Relaxed structures from a DFT study of the fcc Ir(111) / 12.1 C atoms per nm² / fcc Ir(111) junction

They can include metastable forms and reference structures, such as a clean host or a free molecule. Learned potentials proposed many of the starting structures, and made any amorphous part.

The stack (C7Ir90), relaxed in r2SCAN under constraints:
97
Lattice="8.1564 0 0 -4.0782 7.0637 0 0 0 35" pbc="T T F"
Ir 0 1.57 6.5
Ir 2.719 1.57 6.5
Ir 5.438 1.57 6.5
Ir -1.359 3.924 6.5
Ir 1.359 3.924 6.5
Ir 4.078 3.924 6.5
Ir -2.719 6.279 6.5
Ir 0 6.279 6.5
Ir 2.719 6.279 6.5
Ir 1.359 0.785 8.72
Ir 4.078 0.785 8.72
Ir 6.797 0.785 8.72
Ir 0 3.139 8.72
Ir 2.719 3.139 8.72
Ir 5.438 3.139 8.72
Ir -1.359 5.494 8.72
Ir 1.359 5.494 8.72
Ir 4.078 5.494 8.72
Ir 8.151 0.001 10.931
Ir 1.356 2.362 10.922
Ir 4.077 2.353 10.916
Ir 6.794 2.353 10.911
Ir -0.004 4.709 10.905
Ir 2.708 4.704 10.922
Ir 5.439 4.705 10.926
Ir -1.356 7.062 10.926
Ir 1.356 7.062 10.911
Ir -0.004 1.562 13.139
Ir 2.724 1.566 13.138
Ir 5.431 1.568 13.13
Ir -1.368 3.916 13.141
Ir 4.079 3.914 13.138
Ir -2.718 6.274 13.135
Ir -0.001 6.282 13.142
Ir 2.72 6.279 13.14
Ir 1.362 3.919 13.154
Ir -0.007 3.14 15.309
Ir 1.352 5.494 15.309
Ir 1.354 0.789 15.395
Ir 4.082 0.775 15.41
Ir 6.803 0.779 15.408
Ir 5.443 3.135 15.41
Ir 2.691 3.153 15.423
Ir -1.347 5.483 15.394
Ir 4.07 5.492 15.395
C 4.102 0.737 17.341
C 1.349 0.799 17.331
C 6.822 0.762 17.344
C 5.484 3.13 17.342
C -1.27 5.434 17.321
C 4.054 5.483 17.331
C 2.641 3.176 17.35
Ir 0.015 1.561 18.637
Ir 2.722 1.556 18.644
Ir -1.307 3.9 18.629
Ir 4.083 3.914 18.645
Ir 0.04 6.233 18.629
Ir -2.696 6.255 18.622
Ir 2.724 6.255 18.635
Ir 5.459 1.549 18.66
Ir 1.365 3.912 18.68
Ir 1.368 0.761 20.991
Ir 4.087 0.761 20.981
Ir 6.813 0.764 20.997
Ir 0.012 3.114 20.954
Ir 2.722 3.125 20.982
Ir 5.451 3.124 20.981
Ir -1.345 5.473 20.988
Ir 1.377 5.48 20.956
Ir 4.093 5.478 20.992
Ir -1.342 2.334 23.182
Ir 1.371 2.335 23.199
Ir 4.086 2.337 23.166
Ir -2.705 4.694 23.183
Ir 0.015 4.688 23.198
Ir 2.731 4.69 23.2
Ir -4.065 7.044 23.202
Ir -1.35 7.04 23.183
Ir 1.375 7.04 23.182
Ir 0.011 1.548 25.383
Ir 2.729 1.548 25.383
Ir 5.448 1.548 25.383
Ir -1.349 3.903 25.383
Ir 1.37 3.903 25.383
Ir 4.089 3.903 25.383
Ir -2.708 6.257 25.383
Ir 0.011 6.257 25.383
Ir 2.729 6.257 25.383
Ir 1.37 0.763 27.603
Ir 4.089 0.763 27.603
Ir 6.808 0.763 27.603
Ir 0.011 3.118 27.603
Ir 2.729 3.118 27.603
Ir 5.448 3.118 27.603
Ir -1.349 5.473 27.603
Ir 1.37 5.473 27.603
Ir 4.089 5.473 27.603

The stack (C7Ir90), relaxed in r2SCAN under constraints:
97
Lattice="8.1564 0 0 -4.0782 7.0637 0 0 0 35" pbc="T T F"
Ir 0 1.57 6.5
Ir 2.719 1.57 6.5
Ir 5.438 1.57 6.5
Ir -1.359 3.924 6.5
Ir 1.359 3.924 6.5
Ir 4.078 3.924 6.5
Ir -2.719 6.279 6.5
Ir 0 6.279 6.5
Ir 2.719 6.279 6.5
Ir 1.359 0.785 8.72
Ir 4.078 0.785 8.72
Ir 6.797 0.785 8.72
Ir 0 3.139 8.72
Ir 2.719 3.139 8.72
Ir 5.438 3.139 8.72
Ir -1.359 5.494 8.72
Ir 1.359 5.494 8.72
Ir 4.078 5.494 8.72
Ir 8.156 0 10.898
Ir 1.358 2.354 10.899
Ir -0.001 4.709 10.898
Ir 2.716 4.709 10.897
Ir -1.361 7.063 10.898
Ir 1.358 7.062 10.897
Ir 4.083 2.358 10.951
Ir 6.789 2.356 10.951
Ir 5.435 4.702 10.951
Ir 5.436 1.55 13.132
Ir 0.016 1.559 13.13
Ir 2.698 1.558 13.131
Ir -1.346 3.932 13.131
Ir 1.357 3.919 13.1
Ir 4.06 3.933 13.132
Ir -2.72 6.299 13.13
Ir -0.006 6.28 13.1
Ir 2.72 6.28 13.097
Ir 1.355 0.782 15.425
Ir 1.355 5.492 15.444
Ir 4.062 0.784 15.482
Ir 6.805 0.785 15.478
Ir 0 3.125 15.479
Ir 2.71 3.126 15.482
Ir 5.433 3.137 15.503
Ir -1.373 5.501 15.478
Ir 4.082 5.501 15.477
C 5.436 0.013 16.756
C -1.316 2.325 16.773
C 4.026 2.325 16.775
C -0.016 4.701 16.754
C 2.728 4.703 16.755
C -2.724 4.763 16.773
C 1.348 0.779 17.407
Ir 1.352 2.371 18.621
Ir -1.35 7.052 18.621
Ir 4.057 7.053 18.629
Ir 4.08 2.357 18.706
Ir 6.782 2.357 18.704
Ir -0.005 4.708 18.707
Ir 2.708 4.708 18.707
Ir 5.431 4.697 18.703
Ir 1.352 7.057 18.707
Ir -0.003 1.563 20.921
Ir 2.707 1.564 20.92
Ir 5.431 1.564 20.942
Ir -1.366 3.922 20.942
Ir 4.069 3.923 20.942
Ir -2.727 6.281 20.921
Ir 1.352 3.931 20.951
Ir 0.001 6.27 20.951
Ir 2.7 6.269 20.953
Ir 4.059 0.785 23.146
Ir 6.799 0.785 23.147
Ir -0.01 3.124 23.147
Ir 2.709 3.124 23.146
Ir -1.379 5.495 23.147
Ir 4.079 5.496 23.147
Ir 1.351 0.781 23.162
Ir 5.428 3.135 23.162
Ir 1.35 5.489 23.176
Ir 1.348 2.349 25.352
Ir 4.067 2.349 25.352
Ir 6.786 2.349 25.352
Ir -0.011 4.704 25.352
Ir 2.708 4.704 25.352
Ir 5.427 4.704 25.352
Ir -1.37 7.058 25.352
Ir 1.348 7.058 25.352
Ir 4.067 7.058 25.352
Ir -0.011 1.564 27.572
Ir 2.708 1.564 27.572
Ir 5.427 1.564 27.572
Ir -1.37 3.919 27.572
Ir 1.348 3.919 27.572
Ir 4.067 3.919 27.572
Ir -2.73 6.273 27.572
Ir -0.011 6.273 27.572
Ir 2.708 6.273 27.572

The stack (C7Ir90), relaxed in r2SCAN under constraints:
97
Lattice="8.1564 0 0 -4.0782 7.0637 0 0 0 35" pbc="T T F"
Ir 0 1.57 6.5
Ir 2.719 1.57 6.5
Ir 5.438 1.57 6.5
Ir -1.359 3.924 6.5
Ir 1.359 3.924 6.5
Ir 4.078 3.924 6.5
Ir -2.719 6.279 6.5
Ir 0 6.279 6.5
Ir 2.719 6.279 6.5
Ir 1.359 0.785 8.72
Ir 4.078 0.785 8.72
Ir 6.797 0.785 8.72
Ir 0 3.139 8.72
Ir 2.719 3.139 8.72
Ir 5.438 3.139 8.72
Ir -1.359 5.494 8.72
Ir 1.359 5.494 8.72
Ir 4.078 5.494 8.72
Ir 2.721 0.002 10.913
Ir 5.43 0 10.931
Ir 4.074 2.349 10.916
Ir -1.357 2.355 10.927
Ir 1.365 2.358 10.908
Ir -2.719 4.713 10.911
Ir -0.009 4.705 10.923
Ir 2.725 4.709 10.916
Ir -4.074 7.063 10.921
Ir -0.002 1.563 13.103
Ir 2.708 1.571 13.122
Ir 5.431 1.564 13.148
Ir -1.376 3.921 13.116
Ir 1.353 3.92 13.134
Ir 4.07 3.921 13.138
Ir -2.738 6.264 13.136
Ir -0.008 6.266 13.138
Ir 2.705 6.273 13.138
Ir 1.389 0.756 15.36
Ir 4.055 0.779 15.415
Ir 6.754 0.756 15.416
Ir 5.363 3.114 15.401
Ir -0.001 3.15 15.373
Ir 2.713 3.151 15.425
Ir -1.379 5.526 15.404
Ir 1.355 5.481 15.412
Ir 4.067 5.485 15.426
C 0.109 1.583 16.601
C -1.421 3.925 16.61
C 1.245 5.411 17.349
C 3.975 0.745 17.363
C 6.664 0.758 17.392
C 2.642 3.093 17.369
C 4.103 5.467 17.361
Ir -0.044 1.55 18.601
Ir -1.44 3.884 18.571
Ir 4.038 3.884 18.624
Ir -0.107 6.218 18.621
Ir 2.656 6.23 18.635
Ir 2.646 1.526 18.666
Ir 5.358 1.542 18.654
Ir 1.276 3.877 18.667
Ir -2.765 6.228 18.67
Ir 1.276 0.738 20.92
Ir -0.079 3.087 20.921
Ir 5.366 3.089 20.922
Ir -1.438 5.435 20.935
Ir 4.003 0.732 20.976
Ir 6.711 0.735 20.971
Ir 2.647 3.096 20.973
Ir 1.279 5.445 20.967
Ir 4.008 5.447 20.96
Ir 1.275 2.301 23.145
Ir 2.643 4.661 23.15
Ir 3.997 2.302 23.156
Ir 6.713 2.303 23.168
Ir -0.092 4.652 23.156
Ir 5.36 4.657 23.176
Ir -1.445 7.011 23.155
Ir 1.271 7.008 23.163
Ir 3.994 7.01 23.157
Ir -0.084 1.516 25.355
Ir 2.634 1.516 25.355
Ir 5.353 1.516 25.355
Ir -1.444 3.871 25.355
Ir 1.275 3.871 25.355
Ir 3.994 3.871 25.355
Ir -2.803 6.226 25.355
Ir -0.084 6.226 25.355
Ir 2.634 6.226 25.355
Ir 1.275 0.732 27.575
Ir 3.994 0.732 27.575
Ir 6.713 0.732 27.575
Ir -0.084 3.086 27.575
Ir 2.634 3.086 27.575
Ir 5.353 3.086 27.575
Ir -1.444 5.441 27.575
Ir 1.275 5.441 27.575
Ir 3.994 5.441 27.575

The stack (C7Ir89), relaxed in r2SCAN under constraints:
96
Lattice="8.1564 0 0 -4.0782 7.0637 0 0 0 35" pbc="T T F"
Ir 0 1.57 6.5
Ir 2.719 1.57 6.5
Ir 5.438 1.57 6.5
Ir -1.359 3.924 6.5
Ir 1.359 3.924 6.5
Ir 4.078 3.924 6.5
Ir -2.719 6.279 6.5
Ir 0 6.279 6.5
Ir 2.719 6.279 6.5
Ir 1.359 0.785 8.72
Ir 4.078 0.785 8.72
Ir 6.797 0.785 8.72
Ir 0 3.139 8.72
Ir 2.719 3.139 8.72
Ir 5.438 3.139 8.72
Ir -1.359 5.494 8.72
Ir 1.359 5.494 8.72
Ir 4.078 5.494 8.72
Ir 0.002 0.001 10.92
Ir 2.713 0 10.919
Ir 5.436 0.006 10.916
Ir 1.357 2.348 10.919
Ir 4.075 2.352 10.907
Ir 6.795 2.352 10.908
Ir -0.01 4.703 10.917
Ir 2.724 4.704 10.916
Ir 5.435 4.708 10.908
Ir 0.02 1.556 13.126
Ir 2.696 1.556 13.124
Ir 1.358 3.915 13.097
Ir -2.719 6.302 13.126
Ir -0.008 6.28 13.097
Ir 2.725 6.281 13.097
Ir 5.436 1.573 13.158
Ir -1.367 3.919 13.159
Ir 4.082 3.919 13.158
Ir 4.052 0.794 15.405
Ir 6.822 0.795 15.407
Ir 0.001 3.108 15.408
Ir 2.716 3.107 15.406
Ir -1.383 5.507 15.407
Ir 1.359 5.491 15.377
Ir 4.102 5.507 15.406
Ir 5.434 3.135 15.474
C -0.252 1.712 16.735
C 2.972 1.713 16.735
C 1.361 3.88 16.678
C -2.719 5.983 16.735
C -0.035 6.297 16.678
C 2.755 6.297 16.677
C 5.438 3.135 17.47
Ir 0.015 1.556 18.582
Ir 2.706 1.557 18.581
Ir 1.361 3.915 18.632
Ir -2.719 6.29 18.582
Ir -0.003 6.277 18.632
Ir 2.727 6.278 18.632
Ir 5.438 1.512 18.652
Ir -1.309 3.947 18.65
Ir 4.033 3.945 18.653
Ir 1.364 0.781 20.918
Ir 4.075 0.782 20.886
Ir 6.807 0.782 20.886
Ir 0.005 3.129 20.885
Ir 2.72 3.129 20.886
Ir 5.441 3.135 20.893
Ir -1.36 5.493 20.885
Ir 1.365 5.491 20.908
Ir 4.086 5.494 20.886
Ir 1.362 2.356 23.102
Ir 4.088 2.353 23.104
Ir 6.795 2.353 23.104
Ir 0.005 4.705 23.111
Ir 2.721 4.704 23.111
Ir 5.441 4.697 23.104
Ir -1.35 7.054 23.102
Ir 1.362 7.058 23.111
Ir 4.074 7.054 23.102
Ir 0.001 1.563 25.303
Ir 2.72 1.563 25.303
Ir 5.439 1.563 25.303
Ir -1.358 3.918 25.303
Ir 1.361 3.918 25.303
Ir 4.08 3.918 25.303
Ir -2.717 6.272 25.303
Ir 0.001 6.272 25.303
Ir 2.72 6.272 25.303
Ir 1.361 0.778 27.523
Ir 4.08 0.778 27.523
Ir 6.798 0.778 27.523
Ir 0.001 3.133 27.523
Ir 2.72 3.133 27.523
Ir 5.439 3.133 27.523
Ir -1.358 5.488 27.523
Ir 1.361 5.488 27.523
Ir 4.08 5.488 27.523

The stack (C7Ir88), relaxed in r2SCAN under constraints:
95
Lattice="8.1564 0 0 -4.0782 7.0637 0 0 0 35" pbc="T T F"
Ir 0 1.57 6.5
Ir 2.719 1.57 6.5
Ir 5.438 1.57 6.5
Ir -1.359 3.924 6.5
Ir 1.359 3.924 6.5
Ir 4.078 3.924 6.5
Ir -2.719 6.279 6.5
Ir 0 6.279 6.5
Ir 2.719 6.279 6.5
Ir 1.359 0.785 8.72
Ir 4.078 0.785 8.72
Ir 6.797 0.785 8.72
Ir 0 3.139 8.72
Ir 2.719 3.139 8.72
Ir 5.438 3.139 8.72
Ir -1.359 5.494 8.72
Ir 1.359 5.494 8.72
Ir 4.078 5.494 8.72
Ir 5.43 0.003 10.945
Ir 6.789 2.343 10.932
Ir 1.35 2.353 10.906
Ir 4.084 2.36 10.945
Ir -0.022 4.696 10.9
Ir 2.722 4.706 10.923
Ir 5.43 4.695 10.924
Ir -1.375 7.052 10.899
Ir 4.062 7.055 10.918
Ir 2.667 1.522 13.04
Ir 0.025 1.576 13.137
Ir -1.377 3.896 13.148
Ir 1.312 3.92 13.066
Ir -0.052 6.228 13.098
Ir -2.736 6.268 13.138
Ir 2.717 6.27 13.147
Ir 5.335 1.495 13.219
Ir 3.957 3.861 13.275
C 4.975 1.115 15.201
C 3.507 3.581 15.301
Ir 6.969 0.855 15.424
Ir 5.469 3.141 15.418
Ir 0.445 3.166 15.388
Ir -1.323 5.467 15.367
Ir 4.04 5.528 15.397
Ir 1.309 5.784 15.415
Ir 1.966 0.962 15.474
C 3.941 0.618 16.041
C 2.435 2.903 16.007
C 0.128 4.706 16.746
C -2.731 6.356 16.667
C 6.764 2.273 16.883
Ir 4.074 0.711 18.047
Ir 6.788 0.682 18.15
Ir 2.701 3.038 18.06
Ir 0.027 3.063 18.113
Ir 5.359 3.07 18.122
Ir -1.369 5.427 18.102
Ir 4.052 5.406 18.109
Ir 1.397 5.467 18.133
Ir 1.391 0.704 18.155
Ir 4.071 2.286 20.342
Ir 2.71 4.631 20.338
Ir 5.429 4.629 20.335
Ir 1.355 2.296 20.359
Ir 6.793 2.29 20.378
Ir -0.004 4.638 20.38
Ir -1.355 6.996 20.371
Ir 1.35 7.005 20.351
Ir 4.073 6.995 20.351
Ir -0.001 1.499 22.566
Ir 2.711 1.496 22.578
Ir 5.431 1.498 22.573
Ir -1.367 3.856 22.573
Ir 1.359 3.862 22.595
Ir 4.072 3.856 22.574
Ir -2.724 6.207 22.575
Ir -0.007 6.211 22.573
Ir 2.714 6.207 22.57
Ir 1.351 0.713 24.773
Ir 4.07 0.713 24.773
Ir 6.789 0.713 24.773
Ir -0.008 3.067 24.773
Ir 2.711 3.067 24.773
Ir 5.429 3.067 24.773
Ir -1.368 5.422 24.773
Ir 1.351 5.422 24.773
Ir 4.07 5.422 24.773
Ir 1.351 2.283 26.993
Ir 4.07 2.283 26.993
Ir 6.789 2.283 26.993
Ir -0.008 4.637 26.993
Ir 2.711 4.637 26.993
Ir 5.429 4.637 26.993
Ir -1.368 6.992 26.993
Ir 1.351 6.992 26.993
Ir 4.07 6.992 26.993

The stack (C7Ir87), relaxed in r2SCAN under constraints:
94
Lattice="8.1564 0 0 -4.0782 7.0637 0 0 0 35" pbc="T T F"
Ir 0 1.57 6.5
Ir 2.719 1.57 6.5
Ir 5.438 1.57 6.5
Ir -1.359 3.924 6.5
Ir 1.359 3.924 6.5
Ir 4.078 3.924 6.5
Ir -2.719 6.279 6.5
Ir 0 6.279 6.5
Ir 2.719 6.279 6.5
Ir 1.359 0.785 8.72
Ir 4.078 0.785 8.72
Ir 6.797 0.785 8.72
Ir 0 3.139 8.72
Ir 2.719 3.139 8.72
Ir 5.438 3.139 8.72
Ir -1.359 5.494 8.72
Ir 1.359 5.494 8.72
Ir 4.078 5.494 8.72
Ir 0 0.003 10.927
Ir 1.362 2.349 10.923
Ir 4.079 2.347 10.93
Ir 6.794 2.342 10.907
Ir -0.008 4.703 10.921
Ir 2.713 4.71 10.922
Ir 5.439 4.704 10.912
Ir -1.364 7.061 10.913
Ir 1.359 7.057 10.917
Ir 5.433 1.552 13.143
Ir -1.344 3.913 13.125
Ir 1.345 3.927 13.123
Ir 4.063 3.929 13.132
Ir -2.727 6.278 13.128
Ir -0.01 6.277 13.144
Ir 2.717 6.285 13.149
Ir -0.001 1.591 13.159
Ir 2.711 1.555 13.156
Ir 5.461 3.14 15.245
Ir 1.339 0.758 15.346
Ir 2.75 3.153 15.327
Ir -1.414 5.47 15.297
Ir 1.378 5.554 15.349
Ir 6.832 0.809 15.38
Ir 4.068 5.535 15.389
Ir 4.093 0.822 15.455
Ir 0.012 3.172 15.621
C 1.487 4.021 16.722
C 3.641 1.354 17.355
C 3.869 5.606 17.498
Ir -1.887 3.941 17.582
Ir -1.477 6.738 17.604
C 4.329 4.265 17.721
Ir 5.521 1.033 17.777
Ir 0.424 1.506 17.784
Ir 2.853 2.994 18.007
Ir 1.811 5.57 17.996
C -3.483 6.65 18.162
C -1.262 2.279 18.388
C -1.067 5.315 18.998
Ir 4.39 2.173 20.235
Ir 0.372 4.591 20.183
Ir -3.728 6.911 20.152
Ir 1.722 6.959 20.241
Ir -1.01 2.21 20.329
Ir 1.687 2.221 20.277
Ir -2.433 4.508 20.259
Ir 3.029 4.572 20.281
Ir -1.041 6.944 20.294
Ir 4.423 5.367 22.444
Ir 1.693 0.645 22.48
Ir 4.414 0.641 22.481
Ir 7.131 0.627 22.504
Ir 0.338 3.015 22.49
Ir 3.052 2.995 22.471
Ir 5.782 2.984 22.494
Ir -1.024 5.346 22.514
Ir 1.695 5.368 22.484
Ir 0.338 1.43 24.677
Ir 3.057 1.43 24.677
Ir 5.776 1.43 24.677
Ir -1.021 3.784 24.677
Ir 1.698 3.784 24.677
Ir 4.417 3.784 24.677
Ir -2.38 6.139 24.677
Ir 0.338 6.139 24.677
Ir 3.057 6.139 24.677
Ir -1.021 2.215 26.897
Ir 1.698 2.215 26.897
Ir 4.417 2.215 26.897
Ir -2.38 4.569 26.897
Ir 0.338 4.569 26.897
Ir 3.057 4.569 26.897
Ir -3.74 6.924 26.897
Ir -1.021 6.924 26.897
Ir 1.698 6.924 26.897

One of the parted halves (C4Ir45), relaxed in r2SCAN with the first 18 atoms held:
49
Lattice="8.1564 0 0 -4.0782 7.0637 0 0 0 35" pbc="T T F"
Ir -0.011 1.563 25.346
Ir 2.707 1.563 25.346
Ir 5.426 1.563 25.346
Ir -1.371 3.918 25.346
Ir 1.348 3.918 25.346
Ir 4.067 3.918 25.346
Ir -2.73 6.272 25.346
Ir -0.011 6.272 25.346
Ir 2.707 6.272 25.346
Ir 1.348 0.778 27.566
Ir 4.067 0.778 27.566
Ir 6.786 0.778 27.566
Ir -0.011 3.133 27.566
Ir 2.707 3.133 27.566
Ir 5.426 3.133 27.566
Ir -1.371 5.487 27.566
Ir 1.348 5.487 27.566
Ir 4.067 5.487 27.566
C -0.01 3.187 17.305
C -0.009 4.551 17.283
C 4.071 0.917 17.553
C 4.071 5.528 17.637
Ir -0.01 6.214 18.406
Ir -0.01 1.631 18.569
Ir 2.675 1.593 18.681
Ir 5.463 1.594 18.682
Ir -1.43 3.904 18.749
Ir 1.409 3.905 18.748
Ir 4.066 3.903 18.73
Ir -2.702 6.321 18.696
Ir 2.687 6.318 18.699
Ir 4.068 0.746 20.942
Ir 1.335 0.778 20.892
Ir 6.8 0.779 20.892
Ir 2.727 3.123 20.937
Ir 5.406 3.121 20.937
Ir -1.377 5.494 20.913
Ir 1.355 5.492 20.911
Ir -0.01 3.136 20.992
Ir 4.069 5.49 20.985
Ir 1.351 2.348 23.142
Ir 6.785 2.349 23.142
Ir -0.01 4.699 23.143
Ir 2.702 4.704 23.142
Ir 5.434 4.704 23.142
Ir -1.366 7.058 23.132
Ir 1.347 7.058 23.131
Ir 4.068 7.054 23.146
Ir 4.068 2.341 23.18

One of the parted halves (C4Ir45), relaxed in r2SCAN with the first 18 atoms held:
49
Lattice="8.1564 0 0 -4.0782 7.0637 0 0 0 35" pbc="T T F"
Ir 0 1.57 6.5
Ir 2.719 1.57 6.5
Ir 5.438 1.57 6.5
Ir -1.359 3.924 6.5
Ir 1.359 3.924 6.5
Ir 4.078 3.924 6.5
Ir -2.719 6.279 6.5
Ir 0 6.279 6.5
Ir 2.719 6.279 6.5
Ir 1.359 0.785 8.72
Ir 4.078 0.785 8.72
Ir 6.797 0.785 8.72
Ir 0 3.139 8.72
Ir 2.719 3.139 8.72
Ir 5.438 3.139 8.72
Ir -1.359 5.494 8.72
Ir 1.359 5.494 8.72
Ir 4.078 5.494 8.72
Ir 0.002 0.001 10.925
Ir 5.433 0.003 10.924
Ir -1.355 2.352 10.914
Ir 1.354 2.358 10.925
Ir 4.081 2.354 10.924
Ir -0.001 4.717 10.914
Ir 2.716 4.704 10.924
Ir 5.43 4.706 10.913
Ir -1.363 7.061 10.925
Ir 2.718 1.57 13.121
Ir 5.428 1.568 13.086
Ir -1.361 3.924 13.13
Ir 1.365 3.92 13.088
Ir -2.716 6.288 13.087
Ir 2.719 6.278 13.145
Ir 0.015 1.568 13.172
Ir 4.067 3.913 13.17
Ir -0.007 6.297 13.171
Ir 6.851 0.767 15.383
Ir -0.036 3.15 15.369
Ir 5.465 3.167 15.368
Ir -1.351 5.458 15.367
Ir 4.034 5.456 15.383
Ir 1.346 5.551 15.381
Ir 1.333 0.766 15.481
Ir 4.112 0.775 15.483
Ir 2.713 3.171 15.481
C 5.603 1.648 16.517
C 1.213 4.029 16.515
C -2.737 6.101 16.515
C 2.72 1.569 16.568

One of the parted halves (C3Ir45), relaxed in r2SCAN with the first 18 atoms held:
48
Lattice="8.1564 0 0 -4.0782 7.0637 0 0 0 35" pbc="T T F"
Ir -0.011 1.563 25.346
Ir 2.707 1.563 25.346
Ir 5.426 1.563 25.346
Ir -1.371 3.918 25.346
Ir 1.348 3.918 25.346
Ir 4.067 3.918 25.346
Ir -2.73 6.272 25.346
Ir -0.011 6.272 25.346
Ir 2.707 6.272 25.346
Ir 1.348 0.778 27.566
Ir 4.067 0.778 27.566
Ir 6.786 0.778 27.566
Ir -0.011 3.133 27.566
Ir 2.707 3.133 27.566
Ir 5.426 3.133 27.566
Ir -1.371 5.487 27.566
Ir 1.348 5.487 27.566
Ir 4.067 5.487 27.566
C 4.073 0.782 17.6
C -0.004 3.136 17.601
C 4.073 5.491 17.601
Ir -0.009 1.535 18.684
Ir 2.685 1.579 18.684
Ir 5.459 1.582 18.681
Ir -1.393 3.933 18.684
Ir 1.381 3.937 18.681
Ir 4.069 3.89 18.684
Ir -0.009 6.244 18.684
Ir -2.697 6.291 18.681
Ir 2.685 6.288 18.683
Ir 1.35 0.779 20.907
Ir 6.786 0.78 20.907
Ir 2.708 3.134 20.907
Ir 5.429 3.132 20.907
Ir -1.37 5.489 20.907
Ir 1.351 5.488 20.907
Ir 4.069 0.779 20.982
Ir -0.008 3.135 20.982
Ir 4.07 5.489 20.982
Ir 4.069 2.345 23.144
Ir 1.346 2.352 23.144
Ir 6.792 2.352 23.145
Ir -0.009 4.7 23.144
Ir 2.714 4.706 23.145
Ir 5.424 4.706 23.144
Ir -1.365 7.061 23.145
Ir 1.346 7.061 23.144
Ir 4.069 7.054 23.144

One of the parted halves (C3Ir45), relaxed in r2SCAN with the first 18 atoms held:
48
Lattice="8.1564 0 0 -4.0782 7.0637 0 0 0 35" pbc="T T F"
Ir 0 1.57 6.5
Ir 2.719 1.57 6.5
Ir 5.438 1.57 6.5
Ir -1.359 3.924 6.5
Ir 1.359 3.924 6.5
Ir 4.078 3.924 6.5
Ir -2.719 6.279 6.5
Ir 0 6.279 6.5
Ir 2.719 6.279 6.5
Ir 1.359 0.785 8.72
Ir 4.078 0.785 8.72
Ir 6.797 0.785 8.72
Ir 0 3.139 8.72
Ir 2.719 3.139 8.72
Ir 5.438 3.139 8.72
Ir -1.359 5.494 8.72
Ir 1.359 5.494 8.72
Ir 4.078 5.494 8.72
Ir 5.435 0.002 10.922
Ir 4.079 2.35 10.922
Ir 6.79 2.35 10.922
Ir 1.356 2.356 10.922
Ir 0.001 4.704 10.922
Ir 2.712 4.704 10.922
Ir 5.435 4.711 10.922
Ir -1.367 7.059 10.922
Ir 4.079 7.059 10.922
Ir 5.434 1.566 13.085
Ir 1.356 3.921 13.084
Ir -2.723 6.275 13.085
Ir -0.004 1.568 13.16
Ir 2.717 1.566 13.16
Ir -1.361 3.92 13.16
Ir 4.075 3.922 13.16
Ir -0.004 6.277 13.16
Ir 2.717 6.275 13.16
Ir 1.355 0.81 15.383
Ir 4.044 0.763 15.385
Ir 6.819 0.765 15.383
Ir -0.034 3.118 15.385
Ir 2.74 3.12 15.383
Ir 5.434 3.165 15.383
Ir -1.338 5.475 15.384
Ir 1.355 5.519 15.383
Ir 4.044 5.472 15.386
C 5.431 1.563 16.466
C 1.352 3.918 16.466
C -2.726 6.272 16.467

One of the parted halves (C4Ir45), relaxed in r2SCAN with the first 18 atoms held:
49
Lattice="8.1564 0 0 -4.0782 7.0637 0 0 0 35" pbc="T T F"
Ir -0.011 1.563 25.346
Ir 2.707 1.563 25.346
Ir 5.426 1.563 25.346
Ir -1.371 3.918 25.346
Ir 1.348 3.918 25.346
Ir 4.067 3.918 25.346
Ir -2.73 6.272 25.346
Ir -0.011 6.272 25.346
Ir 2.707 6.272 25.346
Ir 1.348 0.778 27.566
Ir 4.067 0.778 27.566
Ir 6.786 0.778 27.566
Ir -0.011 3.133 27.566
Ir 2.707 3.133 27.566
Ir 5.426 3.133 27.566
Ir -1.371 5.487 27.566
Ir 1.348 5.487 27.566
Ir 4.067 5.487 27.566
C 5.311 0.051 17.472
C 4.072 5.331 17.533
C 1.505 0.833 17.561
C 0.018 3.28 17.586
Ir 2.695 6.263 18.521
Ir 0.005 1.573 18.602
Ir 5.44 1.58 18.622
Ir -2.686 6.237 18.603
Ir 2.781 1.595 18.711
Ir 4.089 3.823 18.683
Ir -1.386 3.943 18.713
Ir 1.388 3.941 18.719
Ir -0.006 6.268 18.651
Ir 6.803 0.784 20.89
Ir 2.703 3.138 20.922
Ir 5.44 3.145 20.936
Ir -1.389 5.489 20.918
Ir 1.352 5.494 20.934
Ir 1.341 0.769 20.95
Ir 4.064 0.773 20.96
Ir -0.007 3.126 20.976
Ir 4.069 5.499 20.961
Ir 4.07 2.343 23.142
Ir 6.789 2.343 23.138
Ir 1.35 2.353 23.146
Ir -0.013 4.71 23.148
Ir 2.706 4.704 23.138
Ir -1.361 7.057 23.139
Ir 1.354 7.062 23.148
Ir 4.063 7.059 23.135
Ir 5.422 4.702 23.173

One of the parted halves (C2Ir45), relaxed in r2SCAN with the first 18 atoms held:
47
Lattice="8.1564 0 0 -4.0782 7.0637 0 0 0 35" pbc="T T F"
Ir 0 1.57 6.5
Ir 2.719 1.57 6.5
Ir 5.438 1.57 6.5
Ir -1.359 3.924 6.5
Ir 1.359 3.924 6.5
Ir 4.078 3.924 6.5
Ir -2.719 6.279 6.5
Ir 0 6.279 6.5
Ir 2.719 6.279 6.5
Ir 1.359 0.785 8.72
Ir 4.078 0.785 8.72
Ir 6.797 0.785 8.72
Ir 0 3.139 8.72
Ir 2.719 3.139 8.72
Ir 5.438 3.139 8.72
Ir -1.359 5.494 8.72
Ir 1.359 5.494 8.72
Ir 4.078 5.494 8.72
Ir -1.358 2.355 10.925
Ir 1.358 2.353 10.922
Ir 4.076 2.355 10.926
Ir -2.72 4.718 10.925
Ir -0.003 4.709 10.922
Ir 2.719 4.709 10.922
Ir -4.071 7.059 10.925
Ir -1.369 7.059 10.926
Ir 1.358 7.061 10.926
Ir 5.436 1.569 13.09
Ir 1.357 3.923 13.094
Ir -2.72 6.278 13.122
Ir -0.01 1.584 13.155
Ir 2.726 1.583 13.155
Ir -1.352 3.909 13.155
Ir 4.067 3.913 13.155
Ir 0.015 6.279 13.155
Ir 2.703 6.276 13.155
Ir 1.356 0.732 15.316
Ir -1.407 5.517 15.317
Ir 4.122 5.519 15.317
Ir 4.014 0.748 15.4
Ir 6.852 0.749 15.401
Ir -0.039 3.117 15.37
Ir 2.751 3.119 15.369
Ir 5.434 3.205 15.401
Ir 1.358 5.531 15.368
C 5.433 1.567 16.436
C 1.356 3.922 16.422
